Relaxed structures from a DFT study of interstitial H in amorphous InGaZnO4 of low density (5.53 g/cm³)

They can include metastable forms and reference structures, such as a clean host or a free molecule. Learned potentials proposed many of the starting structures, and made any amorphous part.

A periodic cell (Ga24HIn24O96Zn24, charge -1), relaxed in HSE06:
169
Lattice="13.1425 0 0 0 13.1425 0 0 0 13.1425" pbc="T T T"
Zn 5.342 4.393 0.049
O 3.68 0.09 0.165
O 11.462 1.152 0.333
Zn 7.572 2.125 0.329
Zn 10.123 7.015 0.329
O 11.97 7.426 0.358
O 5.373 10.784 0.43
O 3.58 5.164 0.534
O 11.346 4.353 0.751
Ga 2.311 8.344 1.049
Ga 8.412 9.667 1.011
Ga 6.607 12.12 0.983
In 11.744 9.899 1.077
Zn 2.331 3.67 1.222
O 4.147 7.921 1.191
O 7.043 8.395 1.245
O 2.56 10.156 1.211
In 12.918 5.713 1.275
O 0.885 12.887 1.34
O 6.209 5.474 1.383
Ga 5.402 9.27 1.524
O 9.987 8.901 1.613
Ga 12.309 0.306 1.716
O 8.01 11.259 1.663
In 9.55 4.115 1.828
O 9.089 6.172 1.817
Ga 4.516 6.185 1.878
Zn 3.817 0.637 2.018
O 11.444 11.81 1.995
O 8.195 2.372 2.162
O 3.67 2.524 2.153
Ga 7.288 6.754 2.2
O 1.411 7.238 2.249
O 5.859 0.056 2.328
O 0.973 4.339 2.513
O 13.105 9.683 2.604
In 1.609 11.253 2.67
O 12.163 1.6 3.051
O 11.965 6.761 3.059
O 5.551 9.936 3.247
O 3.656 5.198 3.3
O 5.493 6.985 3.338
In 10.064 7.774 3.348
Ga 0.231 8.034 3.415
O 3.256 12.56 3.478
In 6.939 1.568 3.565
H 3.376 9.476 3.615
Ga 3.993 3.388 3.686
O 10.301 3.942 3.741
O 8.017 7.495 3.783
In 5.203 11.848 3.951
In 10.397 1.882 4.14
Ga 1.649 5.139 4.073
O 2.618 9.792 4.122
In 11.741 11.324 4.053
O 0.488 12.114 4.152
In 0.146 2.72 4.347
O 5.645 3.062 4.343
Zn 6.338 8.536 4.423
O 10.697 9.584 4.38
Zn 11.458 5.367 4.501
O 2.413 3.417 4.743
Ga 4.176 6.516 4.688
O 10.732 12.978 4.87
O 6.118 0.285 4.984
O 8.564 1.537 5.028
O 0.04 4.678 5.013
O 2.329 6.538 5.032
O 0.115 8.207 5.229
O 10.358 6.837 5.313
O 4.628 8.153 5.506
In 2.179 12.669 5.452
Zn 8.425 6.588 5.552
O 0.926 1.339 5.808
Zn 9.045 12.814 5.849
O 11.589 2.346 5.856
O 4.947 11.117 5.925
O 7.814 11.403 5.931
Zn 6.1 4.176 5.954
In 11.406 8.591 6.026
O 3.621 1.263 6.111
O 4.913 5.585 6.099
In 3.474 9.732 6.109
Ga 5.414 1.303 6.336
O 7.984 4.865 6.327
O 7.318 8.073 6.27
Ga 2.322 2.487 6.385
Zn 8.407 2.838 6.433
Zn 1.406 7.445 6.458
In 12.059 0.381 6.601
O 12.312 11.42 6.716
Zn 8.101 9.719 6.884
O 6.512 2.597 6.994
Ga 6.332 11.7 6.978
In 5.646 7.206 7.204
Zn 1.03 11.051 7.273
O 1.937 9.241 7.381
O 9.911 9.411 7.388
Zn 11.609 3.222 7.586
O 10.022 13.013 7.626
O 5.619 0.065 7.748
O 2.257 3.372 7.912
O 9.543 3.137 8.006
O 11.938 8.018 7.954
Zn 10.829 11.191 8.029
O 4.627 8.698 8.18
O 1.449 6.735 8.283
O 6.988 10.634 8.346
In 8.233 4.972 8.427
O 12.184 1.403 8.513
O 12.43 4.624 8.524
Zn 1.254 4.835 8.671
O 6.547 6.155 8.719
Ga 10.24 8.084 8.678
O 9.849 6.264 8.825
O 1.293 11.806 9.014
In 9.67 1.332 9.086
Ga 0.116 7.662 9.123
Ga 5.947 0.871 9.354
In 2.829 8.708 9.354
O 5.077 2.533 9.569
Zn 3.109 2.769 9.572
In 5.719 9.774 9.631
Ga 11.341 5.441 9.725
O 7.704 0.797 9.771
O 11.441 10.753 9.757
Ga 0.145 1.244 9.976
In 3.015 12.345 10.003
O 0.871 8.991 10.142
O 3.871 10.409 10.145
O 2.025 1.209 10.17
O 9.541 8.804 10.158
O 7.727 4.101 10.293
Zn 5.509 6.659 10.311
O 12.313 6.824 10.449
O 3.65 7.173 10.442
O 2.197 4.348 10.477
O 4.879 13.105 10.548
In 0.207 10.992 10.643
Ga 6.005 3.596 10.711
O 6.543 8.303 10.795
O 12.784 2.74 11.023
O 10.496 4.431 10.953
O 10.036 1.425 11.095
Ga 10.328 10.242 11.194
Ga 8.25 8.129 11.321
O 12.937 13.058 11.258
Zn 8.368 0.04 11.429
O 5.2 5.08 11.358
Ga 8.828 4.761 11.617
Ga 1.058 3.603 11.746
O 9.709 11.879 11.723
O 2.034 11.672 11.774
In 2.746 6.034 11.884
Zn 13.044 7.93 11.971
Zn 11.126 13.111 11.982
O 8.79 6.539 12.067
O 12.011 9.963 12.185
Zn 5.115 0.859 12.272
In 11.091 2.899 12.344
O 5.935 2.686 12.412
O 8.928 9.426 12.417
In 1.582 0.415 12.645
O 1.754 7.803 12.561
O 0.927 5.132 12.736
O 7.029 0.272 12.851
O 1.807 2.438 12.936
O 8.87 3.535 12.988
Zn 3.517 11.209 12.999
